Relaxed structures from a DFT study of Re on Si's site in Si3N4 (P63/m)

They can include metastable forms and reference structures, such as a clean host or a free molecule. Learned potentials proposed many of the starting structures, and made any amorphous part.

A periodic cell (N96ReSi71, net moment 1 μB), relaxed in HSE06:
168
Lattice="0 -13.173 0 11.4082 -6.5865 0 -3.8027 6.5865 11.6245" pbc="T T T"
Si 3.613 -3.926 0.624
N 8.624 -15.355 0.726
Si 5.392 -14.688 0.731
Si 10.024 -14.332 0.728
N 5.201 -12.962 0.743
N 1.373 -11.177 0.711
N 8.974 -11.204 0.733
Si -0.223 -10.503 0.72
Si 7.398 -10.484 0.741
N -0.013 -8.794 0.727
N 4.828 -8.753 0.723
N 7.623 -8.772 0.734
Si 1.578 -8.127 0.713
Si 9.216 -8.1 0.731
Si 6.235 -7.733 0.726
N 1.349 -6.417 0.693
N 9.018 -6.38 0.723
N 5.196 -4.606 0.7
N 1.022 -2.188 0.721
N 3.798 -2.198 0.721
Si 2.413 -1.153 0.719
N 2.716 -4.487 1.946
Si 1.328 -5.463 2.146
N 10.381 -17.589 2.173
Si 7.815 -15.855 2.178
N 6.242 -15.121 2.18
N 9.985 -13.385 2.183
N 2.322 -13.342 2.156
Si 5.189 -11.989 2.181
Si 9.787 -11.664 2.188
Si 2.202 -11.613 2.165
N 3.801 -10.961 2.177
N 6.581 -10.964 2.185
Si 4.016 -9.243 2.178
N 2.423 -8.554 2.173
N 10.072 -8.54 2.191
N 6.199 -6.785 2.173
Si 8.969 -5.429 2.174
Si 5.981 -5.056 2.192
N -0.035 -4.408 2.185
N 7.59 -4.391 2.175
Si 0.226 -2.712 2.167
N 8.621 -15.357 3.633
Si 5.456 -14.626 3.635
Si 10.018 -14.334 3.634
N 5.264 -12.911 3.638
N 1.374 -11.176 3.626
N 8.953 -11.21 3.637
Si -0.223 -10.493 3.622
Si 7.384 -10.478 3.642
N -0.005 -8.779 3.629
N 7.614 -8.767 3.636
N 4.822 -8.746 3.633
Si 1.59 -8.109 3.632
Si 9.207 -8.099 3.63
Si 6.228 -7.722 3.633
N 1.411 -6.381 3.633
N 9.007 -6.378 3.626
N 5.141 -4.633 3.633
Re 3.284 -3.779 3.633
N 1.155 -2.319 3.631
N 3.815 -1.972 3.63
Si 2.388 -1.049 3.629
Si 5.19 -11.989 5.095
Si 2.204 -11.613 5.088
N 3.802 -10.961 5.085
N 6.582 -10.964 5.1
Si 4.017 -9.243 5.088
N 2.424 -8.553 5.091
N -1.423 -6.798 5.085
N 6.199 -6.785 5.093
Si 1.327 -5.463 5.121
Si 8.969 -5.429 5.077
Si -1.622 -5.077 5.087
Si 5.981 -5.056 5.075
N -0.036 -4.408 5.086
N 7.59 -4.391 5.086
Si 0.226 -2.712 5.096
Si 7.815 -2.682 5.088
N -1.337 -1.954 5.069
N 6.242 -1.948 5.09
N 2.323 -0.17 5.103
N -1.027 2.169 5.07
N 2.716 -4.488 5.32
N 8.624 -15.355 6.539
N 5.205 -12.961 6.534
N 1.376 -11.176 6.539
N 8.971 -11.205 6.543
Si -0.221 -10.504 6.519
Si 7.395 -10.483 6.549
N -0.013 -8.794 6.531
N 4.827 -8.753 6.543
N 7.621 -8.772 6.538
Si 1.578 -8.126 6.55
Si 9.215 -8.102 6.529
Si -1.384 -7.745 6.539
Si 6.234 -7.732 6.541
N 9.016 -6.382 6.526
N 1.022 -2.188 6.541
N 3.798 -2.199 6.541
Si 5.393 -1.515 6.54
Si 2.413 -1.154 6.54
N 1.347 -6.416 6.574
N 5.196 -4.606 6.567
Si 3.613 -3.927 6.641
Si 5.184 -12.017 7.991
N 3.807 -10.976 7.984
N 6.584 -10.993 7.994
Si 4.017 -9.259 7.993
N 2.429 -8.561 7.998
N -1.418 -6.795 7.991
N 6.204 -6.792 8
Si 1.376 -5.444 8.012
Si -1.592 -5.069 7.99
Si 6.027 -5.068 8.008
N 0 -4.395 7.995
N 7.615 -4.392 8.001
Si 0.214 -2.681 7.996
Si 7.818 -2.677 7.991
N -1.368 -1.973 7.984
N 6.232 -1.968 7.991
N 2.392 -0.204 7.988
Si -2.421 1.148 7.98
Si 2.216 1.525 7.983
N -1.017 2.162 7.963
N 2.785 -4.429 8.065
Si 7.395 -10.5 9.445
N 0 -8.787 9.433
N 4.821 -8.76 9.447
N 7.605 -8.786 9.446
Si -1.381 -7.743 9.441
Si 6.226 -7.742 9.449
N -2.427 -4.615 9.44
N 1.022 -2.174 9.445
Si -2.211 -1.527 9.436
Si 5.398 -1.523 9.447
Si 2.426 -1.156 9.443
N -2.4 0.194 9.427
N 5.213 0.202 9.44
N 1.385 1.973 9.431
Si -0.204 2.667 9.399
N -2.783 4.409 9.442
Si 1.591 -8.111 9.451
N 1.401 -6.388 9.467
N 5.188 -4.613 9.463
Si 3.599 -3.917 9.49
N 3.807 -2.2 9.453
N -1.016 2.156 10.824
Si 5.185 -12.022 10.892
N 3.812 -10.977 10.885
N 6.587 -11.007 10.892
Si 4.014 -9.262 10.898
N 2.428 -8.556 10.905
N -1.415 -6.79 10.894
N 6.189 -6.795 10.903
Si 1.378 -5.432 10.911
Si -1.592 -5.061 10.892
Si 6.018 -5.07 10.911
N 0.001 -4.389 10.9
N 2.781 -4.409 10.928
N 7.61 -4.396 10.903
Si 0.214 -2.672 10.898
Si 7.82 -2.682 10.892
N -1.375 -1.977 10.889
N 6.239 -1.969 10.899
N 2.404 -0.205 10.891
Si -2.424 1.141 10.88
Si 2.225 1.519 10.884

A periodic cell (N96ReSi71, charge +1, net moment 2 μB), relaxed in HSE06:
168
Lattice="0 -13.173 0 11.4082 -6.5865 0 -3.8027 6.5865 11.6245" pbc="T T T"
N 8.643 -15.36 0.721
Si 5.511 -14.708 0.724
Si 10.037 -14.324 0.717
Re 2.622 -14.226 0.726
N 5.03 -13.016 0.725
N 1.377 -11.203 0.727
N 8.987 -11.199 0.72
Si -0.219 -10.496 0.726
Si 7.397 -10.512 0.723
N 0.004 -8.783 0.724
N 7.613 -8.799 0.728
N 4.829 -8.742 0.731
Si 1.591 -8.105 0.728
Si 9.205 -8.118 0.727
Si 6.245 -7.744 0.735
N 1.409 -6.38 0.727
N 9.027 -6.392 0.727
N 5.207 -4.685 0.732
Si 3.623 -4.04 0.73
N 3.959 -2.322 0.726
N 1.027 -2.158 0.727
N 10.395 -17.587 2.184
Si 7.854 -15.865 2.182
N 6.282 -15.115 2.192
N 10.001 -13.373 2.165
Si 5.151 -12.013 2.192
Si 2.2 -11.56 2.221
Si 9.821 -11.649 2.17
N 6.582 -11.039 2.163
N 3.804 -10.946 2.179
Si 4.022 -9.231 2.183
N 2.427 -8.555 2.18
N 10.042 -8.557 2.183
N 6.224 -6.806 2.193
Si 1.375 -5.439 2.183
Si 8.999 -5.446 2.182
Si 6.04 -5.089 2.194
N 0.008 -4.385 2.177
N 2.793 -4.431 2.183
N 7.621 -4.4 2.179
Si 0.214 -2.672 2.2
N 2.347 -13.29 2.354
N 8.642 -15.359 3.632
Si 5.4 -14.688 3.637
Si 10.028 -14.318 3.617
N 5.19 -12.967 3.633
N 8.981 -11.203 3.618
Si -0.229 -10.478 3.646
Si 7.391 -10.515 3.623
N -0.005 -8.769 3.628
N 4.826 -8.756 3.637
N 7.608 -8.8 3.628
Si 1.589 -8.106 3.636
Si 9.198 -8.116 3.638
Si 6.237 -7.75 3.643
N 1.407 -6.381 3.634
N 9.019 -6.39 3.637
N 5.186 -4.613 3.628
Si 3.598 -3.917 3.636
N 3.799 -2.188 3.616
N 1.369 -11.146 3.67
N 1.021 -2.185 3.657
Si 2.406 -1.16 3.729
Si 5.176 -12.018 5.091
Si 2.205 -11.637 5.112
N 3.799 -10.974 5.087
N 6.582 -11.005 5.076
Si 4.013 -9.257 5.086
N 2.428 -8.552 5.086
N -1.416 -6.785 5.061
N 6.202 -6.792 5.087
Si 1.38 -5.432 5.085
Si 8.985 -5.437 5.089
Si -1.596 -5.062 5.073
Si 6.015 -5.069 5.088
N -0.002 -4.394 5.088
N 2.785 -4.409 5.084
N 7.604 -4.395 5.08
Si 0.204 -2.682 5.107
Si 7.818 -2.681 5.077
N -1.376 -1.975 5.093
N 6.231 -1.97 5.081
N 2.382 -0.194 5.145
N -1.026 2.179 5.094
N 8.623 -15.353 6.525
N 5.208 -12.971 6.537
N 8.974 -11.191 6.518
Si -0.217 -10.494 6.546
Si 7.387 -10.495 6.528
N -0.004 -8.778 6.537
N 4.821 -8.762 6.536
N 7.602 -8.781 6.538
Si 1.59 -8.105 6.536
Si 9.194 -8.108 6.543
Si -1.387 -7.74 6.498
Si 6.223 -7.74 6.539
N 1.407 -6.381 6.536
N 9.017 -6.382 6.542
N 5.175 -4.615 6.536
Si 3.59 -3.914 6.541
N 3.798 -2.197 6.54
Si 5.391 -1.522 6.536
N 1.37 -11.193 6.561
N 1.019 -2.181 6.555
Si 2.418 -1.156 6.578
N -1.422 -6.78 7.932
Si 5.181 -12.023 7.99
N 3.802 -10.979 7.994
N 6.579 -10.996 7.981
Si 4.018 -9.264 7.986
N 2.43 -8.554 7.99
N 6.192 -6.788 7.987
Si 1.373 -5.43 7.984
Si -1.6 -5.051 7.966
Si 6.011 -5.066 7.987
N -0.004 -4.389 7.995
N 2.782 -4.42 7.994
N 7.604 -4.395 7.986
Si 0.207 -2.673 8.003
Si 7.809 -2.683 7.972
N -1.375 -1.967 7.996
N 6.228 -1.977 7.985
N 2.398 -0.204 8.018
Si -2.423 1.154 7.992
Si 2.212 1.522 8.005
N -1.02 2.18 8.002
Si -1.397 -7.746 9.348
Si 7.376 -10.478 9.429
N 4.839 -8.771 9.433
N 7.601 -8.769 9.445
Si 1.598 -8.101 9.435
Si 6.226 -7.73 9.438
N 1.388 -6.38 9.441
N -2.434 -4.559 9.409
N 5.179 -4.619 9.444
Si 3.59 -3.931 9.447
Si -2.214 -1.519 9.444
Si 5.395 -1.53 9.441
N -2.396 0.205 9.445
N 5.216 0.196 9.441
Si -0.205 2.671 9.448
N -2.783 4.402 9.422
N -0.004 -8.774 9.46
N 1.023 -2.172 9.451
N 3.805 -2.215 9.453
Si 2.434 -1.165 9.456
N 1.383 1.977 9.462
N -1.456 -6.704 10.724
Si 5.197 -12.032 10.896
N 3.818 -10.986 10.896
N 6.593 -11 10.892
Si 4.052 -9.277 10.884
N 2.48 -8.528 10.879
N 6.199 -6.787 10.893
Si 1.349 -5.427 10.882
Si 6.018 -5.063 10.893
Si -1.603 -4.973 10.857
N 2.78 -4.453 10.908
N 0.001 -4.36 10.903
N 7.613 -4.385 10.898
Si 7.819 -2.672 10.878
Si 0.218 -2.645 10.904
N -1.376 -1.968 10.9
N 6.239 -1.971 10.895
N 2.421 -0.219 10.903
Si -2.427 1.148 10.895
Si 2.238 1.498 10.895
N -1.01 2.156 10.901

A periodic cell (N96ReSi71, charge +2, net moment 1 μB), relaxed in HSE06:
168
Lattice="0 -13.173 0 11.4082 -6.5865 0 -3.8027 6.5865 11.6245" pbc="T T T"
N 8.637 -15.356 0.721
Si 5.499 -14.676 0.723
Si 10.035 -14.328 0.718
Re 2.486 -14.225 0.727
N 5.094 -12.983 0.724
N 1.368 -11.229 0.727
N 8.986 -11.199 0.721
Si -0.233 -10.497 0.726
Si 7.4 -10.503 0.724
N 0.003 -8.788 0.725
N 7.609 -8.791 0.728
N 4.827 -8.743 0.732
Si 1.589 -8.109 0.729
Si 9.193 -8.11 0.727
Si 6.24 -7.738 0.736
N 1.418 -6.382 0.728
N 9.024 -6.388 0.727
N 5.199 -4.645 0.732
Si 3.613 -4.016 0.73
N 0.978 -2.152 0.727
N 3.888 -2.247 0.726
N 10.391 -17.589 2.183
Si 7.846 -15.861 2.178
N 6.263 -15.124 2.184
N 10.005 -13.376 2.165
Si 5.178 -12.006 2.191
Si 9.811 -11.658 2.171
Si 2.21 -11.528 2.216
N 3.812 -10.952 2.177
N 6.591 -11.021 2.169
Si 4.026 -9.228 2.185
N 2.42 -8.573 2.181
N 10.033 -8.551 2.187
N 6.214 -6.797 2.189
Si 1.38 -5.442 2.183
Si 8.991 -5.443 2.184
Si 6.035 -5.08 2.193
N 0.005 -4.391 2.174
N 2.783 -4.408 2.181
N 7.615 -4.396 2.178
Si 0.174 -2.691 2.235
N 2.404 -13.317 2.315
N 8.636 -15.354 3.627
Si 5.409 -14.686 3.636
Si 10.029 -14.322 3.617
N 5.185 -12.967 3.628
N 8.983 -11.199 3.62
Si -0.235 -10.484 3.645
Si 7.395 -10.505 3.629
N -0.003 -8.776 3.629
N 4.824 -8.753 3.637
N 7.605 -8.791 3.631
Si 1.589 -8.108 3.638
Si 9.189 -8.106 3.646
Si 6.233 -7.742 3.643
N 1.414 -6.381 3.632
N 9.016 -6.384 3.638
N 5.185 -4.617 3.631
Si 3.603 -3.928 3.64
N 3.811 -2.2 3.613
N 1.361 -11.181 3.659
N 1.018 -2.168 3.652
Si 2.433 -1.189 3.753
Si 5.178 -12.015 5.09
Si 2.209 -11.64 5.113
N 3.798 -10.974 5.081
N 6.583 -11.004 5.076
Si 4.014 -9.256 5.088
N 2.426 -8.558 5.086
N -1.409 -6.784 5.06
N 6.202 -6.791 5.089
Si 1.381 -5.431 5.086
Si 8.982 -5.435 5.092
Si -1.594 -5.061 5.073
Si 6.016 -5.069 5.091
N 0.001 -4.389 5.083
N 2.784 -4.407 5.084
N 7.604 -4.391 5.084
Si 0.201 -2.676 5.116
Si 7.819 -2.679 5.075
N -1.377 -1.97 5.094
N 6.233 -1.967 5.08
N 2.392 -0.198 5.139
N -1.026 2.178 5.094
N 8.625 -15.348 6.524
N 5.205 -12.969 6.535
N 8.976 -11.196 6.522
Si -0.216 -10.496 6.545
Si 7.388 -10.495 6.529
N -0.003 -8.779 6.541
N 4.822 -8.761 6.537
N 7.603 -8.782 6.539
Si 1.592 -8.104 6.536
Si 9.192 -8.107 6.546
Si -1.382 -7.741 6.493
Si 6.225 -7.74 6.54
N 1.406 -6.38 6.536
N 9.016 -6.381 6.545
N 5.178 -4.613 6.538
Si 3.593 -3.915 6.542
N 3.8 -2.197 6.537
Si 5.392 -1.519 6.534
N 1.369 -11.198 6.557
N 1.02 -2.176 6.557
Si 2.422 -1.157 6.584
N -1.411 -6.783 7.939
Si 5.179 -12.02 7.988
N 3.801 -10.976 7.992
N 6.58 -10.998 7.982
Si 4.019 -9.262 7.986
N 2.431 -8.552 7.99
N 6.198 -6.788 7.989
Si 1.376 -5.429 7.984
Si -1.596 -5.053 7.965
Si 6.013 -5.067 7.989
N -0.004 -4.388 7.999
N 2.782 -4.417 7.994
N 7.606 -4.389 7.995
Si 0.207 -2.671 8.005
Si 7.807 -2.678 7.963
N -1.377 -1.972 7.998
N 6.229 -1.971 7.985
N 2.398 -0.201 8.018
Si -2.422 1.154 7.993
Si 2.214 1.523 8.003
N -1.021 2.182 8.002
Si -1.37 -7.775 9.324
Si 7.371 -10.483 9.431
N 4.833 -8.767 9.437
N 7.602 -8.776 9.446
Si 1.607 -8.099 9.435
Si 6.226 -7.734 9.437
N 1.383 -6.38 9.445
N -2.441 -4.594 9.42
N 5.181 -4.616 9.444
Si 3.594 -3.921 9.443
N 3.802 -2.206 9.449
Si -2.215 -1.522 9.445
Si 5.387 -1.519 9.433
N -2.388 0.205 9.449
N 5.212 0.202 9.441
Si -0.202 2.66 9.445
N -2.785 4.419 9.427
N 0.008 -8.785 9.465
N 1.022 -2.168 9.453
Si 2.43 -1.157 9.459
N 1.381 1.972 9.46
N -1.399 -6.731 10.763
Si 7.78 -2.692 10.844
Si 5.188 -12.029 10.895
N 3.813 -10.982 10.898
N 6.588 -11.003 10.893
Si 4.044 -9.274 10.887
N 2.46 -8.537 10.888
N 6.202 -6.791 10.894
Si 1.376 -5.42 10.883
Si 6.008 -5.073 10.894
Si -1.593 -4.941 10.863
N 0.009 -4.366 10.904
N 2.788 -4.434 10.903
N 7.61 -4.391 10.902
Si 0.222 -2.642 10.905
N -1.382 -1.987 10.902
N 6.23 -1.965 10.892
N 2.411 -0.21 10.907
Si -2.424 1.145 10.897
Si 2.232 1.507 10.897
N -1.02 2.18 10.904

A periodic cell (N96ReSi71, charge -6, net moment 1 μB), relaxed in HSE06:
168
Lattice="0 -13.173 0 11.4082 -6.5865 0 -3.8027 6.5865 11.6245" pbc="T T T"
N 8.574 -15.223 0.741
Si 5.312 -14.71 0.732
Si 10.102 -14.345 0.734
N 5.275 -12.945 0.726
N 1.413 -11.184 0.727
N 8.947 -11.213 0.724
Si -0.166 -10.432 0.731
Si 7.309 -10.438 0.721
N -0.051 -8.801 0.732
N 7.555 -8.8 0.719
Si 9.071 -8.102 0.72
Re 5.528 -8.026 0.724
Si 2.47 -7.694 0.724
N 3.866 -6.744 0.724
N 9.043 -6.362 0.728
N 1.297 -6.343 0.722
Si 3.691 -5.07 0.725
N 5.333 -4.549 0.726
N 0.976 -2.122 0.71
N 3.783 -2.1 0.728
Si 2.457 -1.156 0.72
Si 0.172 -2.638 2.136
N 10.438 -17.622 2.19
Si 7.817 -15.778 2.176
N 6.223 -15.12 2.194
N 10.008 -13.357 2.198
N 2.348 -13.339 2.18
Si 5.199 -12.027 2.179
Si 2.255 -11.601 2.176
Si 9.784 -11.645 2.164
N 6.639 -11.083 2.216
N 3.852 -10.977 2.234
Si 4.232 -9.218 2.204
N 2.521 -8.575 2.238
N 9.994 -8.542 2.163
Si 1.315 -5.43 2.186
Si 9.005 -5.421 2.175
Si 6.12 -5.053 2.192
N 2.806 -4.552 2.181
N -0.034 -4.356 2.179
N 7.685 -4.313 2.197
N 6.353 -6.68 2.334
N 8.626 -15.304 3.65
Si 5.367 -14.711 3.623
Si 10.054 -14.316 3.628
N 1.396 -11.176 3.649
N 8.983 -11.199 3.647
Si -0.197 -10.5 3.627
Si 7.39 -10.496 3.636
Si 1.612 -8.136 3.591
Si 9.167 -8.103 3.613
Si 6.201 -7.747 3.587
N 1.336 -6.406 3.639
N 9.057 -6.373 3.644
N 5.221 -4.533 3.636
Si 3.608 -3.928 3.564
N 0.999 -2.168 3.589
N 3.769 -2.202 3.638
Si 2.407 -1.14 3.591
N 5.192 -12.986 3.652
N 0.002 -8.789 3.667
N 7.604 -8.795 3.671
N 4.859 -8.805 3.823
Si 0.195 -2.674 5.029
Si 5.176 -12.028 5.089
Si 2.208 -11.657 5.092
N 6.595 -11.031 5.1
N 2.407 -8.566 5.11
N -1.408 -6.789 5.102
N 6.194 -6.794 5.124
Si 1.381 -5.447 5.068
Si 8.996 -5.429 5.081
Si -1.59 -5.065 5.081
Si 6.019 -5.083 5.066
N 0.002 -4.394 5.065
N 2.797 -4.439 5.051
N 7.616 -4.386 5.088
Si 7.811 -2.669 5.077
N -1.391 -1.976 5.069
N 6.224 -1.968 5.09
N 2.375 -0.209 5.062
N -1.009 2.179 5.101
N 3.795 -10.994 5.152
Si 3.995 -9.27 5.164
N 8.614 -15.344 6.54
N 5.214 -12.976 6.549
N 1.372 -11.204 6.549
N 8.978 -11.202 6.535
Si 7.388 -10.5 6.541
N 7.588 -8.785 6.538
Si 1.581 -8.113 6.547
Si 9.18 -8.112 6.527
Si -1.388 -7.741 6.548
Si 6.203 -7.739 6.547
N 1.4 -6.388 6.531
N 9.023 -6.38 6.533
N 5.189 -4.609 6.531
Si 3.593 -3.927 6.508
N 1.005 -2.184 6.456
N 3.791 -2.206 6.512
Si 5.381 -1.529 6.54
Si 2.404 -1.158 6.517
Si -0.21 -10.505 6.564
N -0.015 -8.785 6.563
N 4.803 -8.763 6.616
N -0.006 -4.406 7.928
Si 0.194 -2.681 7.911
N 2.393 -0.213 7.941
Si 5.185 -12.02 8.003
N 3.806 -10.978 8.017
N 6.595 -11.004 7.995
Si 4 -9.258 8.049
N 2.41 -8.558 8.006
N -1.434 -6.792 7.994
N 6.202 -6.788 8
Si 1.377 -5.438 7.987
Si -1.592 -5.063 7.991
Si 6.018 -5.068 7.986
N 2.799 -4.447 7.96
N 7.613 -4.39 7.977
Si 7.808 -2.675 7.996
N -1.395 -1.978 7.962
N 6.225 -1.973 7.988
Si -2.418 1.141 7.999
Si 2.211 1.499 8.012
N -1.012 2.161 8.019
N 1.061 -2.22 9.25
N -0.036 -8.786 9.441
N 7.607 -8.79 9.422
N 1.387 -6.396 9.426
N -2.407 -4.588 9.431
N 5.187 -4.609 9.424
Si 3.593 -3.911 9.427
N 3.807 -2.209 9.388
N -2.463 0.183 9.429
N 5.255 0.209 9.437
N 1.412 2.047 9.441
N -2.805 4.42 9.445
Si 7.405 -10.5 9.463
N 4.821 -8.719 9.468
Si 1.561 -8.122 9.467
Si -1.397 -7.726 9.471
Si 6.249 -7.728 9.466
Si -2.192 -1.549 9.481
Si 5.37 -1.519 9.45
Si 2.403 -1.161 9.478
Si -0.197 2.661 9.51
N 2.55 -0.096 10.735
N 2.838 -4.496 10.849
N 0.049 -4.389 10.845
N -1.281 -1.988 10.834
Si 5.201 -12.009 10.906
N 6.634 -11.038 10.898
N 3.88 -10.902 10.896
Si 4.012 -9.193 10.933
N 2.418 -8.534 10.897
N -1.457 -6.753 10.882
N 6.207 -6.769 10.897
Si 1.398 -5.439 10.897
Si 5.982 -5.058 10.909
Si -1.547 -5.013 10.903
N 7.574 -4.356 10.876
Si 0.43 -2.631 10.87
Si 7.779 -2.638 10.908
N 6.193 -1.956 10.9
Si -2.487 1.156 10.882
Si 2.316 1.53 10.885
N -0.998 2.036 10.892

A periodic cell (N96ReSi71, charge -4, net moment 1 μB), relaxed in HSE06:
168
Lattice="0 -13.173 0 11.4082 -6.5865 0 -3.8027 6.5865 11.6245" pbc="T T T"
N 3.777 -7.215 0.648
N 8.677 -15.288 0.744
Si 5.388 -14.703 0.737
Si 10.175 -14.333 0.736
N 5.202 -12.982 0.73
N 1.406 -11.218 0.724
N 8.978 -11.24 0.727
Si 7.382 -10.468 0.725
Si -0.145 -10.422 0.725
N 7.548 -8.819 0.713
N 0.137 -8.746 0.728
Si 9.063 -8.114 0.714
Si 2.064 -7.952 0.714
Re 5.379 -7.98 0.733
N 9.042 -6.367 0.724
N 1.304 -6.342 0.724
N 5.241 -4.541 0.728
Si 3.624 -3.944 0.725
N 1.006 -2.153 0.708
N 3.795 -2.204 0.728
Si 2.422 -1.145 0.717
Si 0.174 -2.65 2.145
N 10.412 -17.562 2.167
Si 7.85 -15.81 2.176
N 6.247 -15.12 2.188
N 2.401 -13.365 2.165
N 10.04 -13.373 2.2
Si 5.193 -12.03 2.187
Si 9.814 -11.656 2.172
Si 2.252 -11.614 2.178
N 6.622 -11.067 2.19
N 3.844 -10.989 2.24
N 10.001 -8.547 2.153
Si 1.368 -5.423 2.17
Si 8.994 -5.416 2.162
Si 6.057 -5.069 2.191
N -0.008 -4.367 2.18
N 2.79 -4.414 2.182
N 7.644 -4.337 2.185
Si 4.162 -9.224 2.258
N 2.448 -8.675 2.279
N 6.286 -6.702 2.323
N 8.626 -15.314 3.649
Si 5.393 -14.702 3.637
Si 10.048 -14.32 3.641
N 1.374 -11.218 3.638
N 8.98 -11.209 3.634
Si -0.203 -10.498 3.623
Si 7.388 -10.493 3.626
Si 1.606 -8.14 3.635
Si 9.169 -8.1 3.6
Si 6.198 -7.733 3.62
N 1.412 -6.392 3.628
N 9.055 -6.366 3.628
Si 3.603 -3.911 3.628
N 1.005 -2.159 3.587
N 3.793 -2.19 3.626
Si 2.416 -1.145 3.604
N 5.209 -12.983 3.651
N -0.003 -8.785 3.68
N 7.599 -8.788 3.657
N 5.2 -4.545 3.651
N 4.849 -8.796 3.829
Si 0.195 -2.672 5.025
Si 5.178 -12.024 5.093
Si 2.205 -11.661 5.088
N 3.793 -10.996 5.145
N 6.592 -11.023 5.09
N 2.407 -8.572 5.133
N -1.403 -6.787 5.101
N 6.197 -6.787 5.134
Si 1.382 -5.442 5.073
Si 8.991 -5.429 5.074
Si -1.594 -5.063 5.078
Si 6.017 -5.076 5.082
N 0.001 -4.393 5.058
N 2.788 -4.422 5.081
N 7.613 -4.386 5.088
Si 7.815 -2.673 5.083
N -1.391 -1.974 5.052
N 6.231 -1.969 5.095
N 2.388 -0.211 5.06
N -1.017 2.182 5.087
Si 3.997 -9.273 5.18
N 8.618 -15.344 6.541
N 5.216 -12.974 6.549
N 1.368 -11.207 6.539
N 8.973 -11.205 6.53
Si -0.21 -10.501 6.541
Si 7.385 -10.498 6.535
N 7.588 -8.784 6.528
Si 9.178 -8.111 6.504
Si -1.385 -7.741 6.545
N 1.403 -6.384 6.536
N 9.021 -6.38 6.528
N 5.186 -4.606 6.544
Si 3.595 -3.919 6.537
N 1.009 -2.183 6.451
N 3.795 -2.203 6.515
Si 5.385 -1.526 6.545
Si 2.408 -1.159 6.513
N -0.011 -8.783 6.567
N 4.809 -8.763 6.622
Si 1.582 -8.109 6.562
Si 6.208 -7.738 6.555
N -0.01 -4.405 7.934
Si 0.193 -2.681 7.896
N -1.398 -1.986 7.933
N 2.395 -0.208 7.935
Si 5.184 -12.02 8.003
N 3.802 -10.979 8.019
N 6.587 -10.999 7.99
N 2.419 -8.559 8.014
N -1.421 -6.793 7.991
N 6.206 -6.784 8.006
Si 1.377 -5.432 7.99
Si -1.598 -5.066 7.984
Si 6.017 -5.064 7.997
N 2.795 -4.437 7.983
N 7.613 -4.391 7.987
Si 7.809 -2.673 7.994
N 6.225 -1.973 7.993
Si -2.418 1.142 7.995
Si 2.209 1.503 8.001
N -1.022 2.177 7.993
Si 4.006 -9.264 8.051
N 1.045 -2.206 9.249
N 7.598 -8.787 9.402
N 1.405 -6.394 9.432
N -2.432 -4.633 9.431
N 5.183 -4.618 9.444
Si 3.591 -3.907 9.448
N 3.801 -2.202 9.4
Si -2.201 -1.56 9.431
N -2.384 0.192 9.442
N 5.255 0.216 9.446
N 1.388 2.043 9.426
Si -0.204 2.682 9.447
N -2.798 4.429 9.441
Si 7.397 -10.499 9.452
N -0.014 -8.77 9.454
N 4.821 -8.727 9.474
Si 1.586 -8.112 9.463
Si -1.39 -7.728 9.453
Si 6.242 -7.733 9.457
Si 5.373 -1.516 9.454
Si 2.4 -1.146 9.455
N 2.489 -0.107 10.743
N 0.042 -4.407 10.838
Si 0.358 -2.645 10.818
N -1.367 -2.12 10.783
Si 5.187 -12.003 10.911
N 6.608 -10.978 10.909
N 3.838 -10.922 10.908
Si 4.045 -9.224 10.939
N 2.441 -8.533 10.912
N -1.406 -6.778 10.892
N 6.238 -6.786 10.898
Si 1.393 -5.444 10.896
Si 6.014 -5.07 10.906
Si -1.553 -5.025 10.892
N 2.819 -4.48 10.884
N 7.601 -4.369 10.876
Si 7.783 -2.652 10.893
N 6.204 -1.961 10.9
Si -2.43 1.162 10.9
Si 2.25 1.519 10.885
N -1.019 2.186 10.892
